Relaxed structures: P-6m2 WN(0001) on Fm-3m CoSi2(111)

7 cells of WN(0001) on 4 of CoSi2(111), with [5-4-10] along [10-1]; the film is strained by −0.3% and −0.3% in the plane and +0.4% along its normal. The learned potential PET-MAD placed the film on the substrate, for up to three pairs of terminations. DFT then relaxed up to 6 Å on each side of the interface, with the rest of the substrate held and the rest of the film rigid, and the same atoms of each slab alone.

The strained slab of P-6m2 WN(0001) alone (28 N and 28 W atoms), relaxed in r2SCAN+rVV10:
56
Lattice="7.5065 0 0 -3.7533 6.5009 0 0 0 23.04" pbc="T T F"
W 2.127 0.307 6.614
W 4.808 1.236 6.614
W -0.017 2.164 6.614
W 2.664 3.093 6.614
W -2.162 4.022 6.614
W 0.519 4.951 6.614
W 3.2 5.879 6.614
N 6.415 0.926 8.039
N 1.589 1.855 8.039
N 4.27 2.783 8.039
N -0.555 3.712 8.039
N 2.126 4.641 8.04
N -2.7 5.569 8.039
N -0.019 6.498 8.039
W 2.132 0.303 9.454
W 4.813 1.232 9.454
W -0.013 2.161 9.454
W 2.668 3.089 9.454
W -2.158 4.018 9.454
W 0.523 4.947 9.454
W 3.204 5.875 9.454
N 6.421 0.927 10.906
N 1.595 1.856 10.906
N 4.276 2.784 10.906
N -0.55 3.713 10.906
N 2.131 4.642 10.906
N -2.694 5.57 10.906
N -0.013 6.499 10.906
W 2.137 0.304 12.343
W 4.818 1.232 12.343
W -0.008 2.161 12.343
W 2.673 3.09 12.343
W -2.153 4.018 12.343
W 0.528 4.947 12.343
W 3.209 5.876 12.343
N 6.427 0.923 13.717
N 1.601 1.851 13.717
N 4.282 2.78 13.717
N -0.543 3.709 13.717
N 2.137 4.638 13.717
N -2.688 5.566 13.717
N -0.007 6.495 13.717
W 2.139 0.304 15.253
W 4.82 1.233 15.253
W -0.006 2.161 15.253
W 2.675 3.09 15.253
W -2.151 4.019 15.253
W 0.53 4.947 15.253
W 3.211 5.876 15.253
N 6.428 0.925 16.386
N 1.602 1.854 16.386
N 4.283 2.782 16.386
N -0.543 3.711 16.386
N 2.138 4.64 16.386
N -2.688 5.568 16.386
N -0.007 6.497 16.386
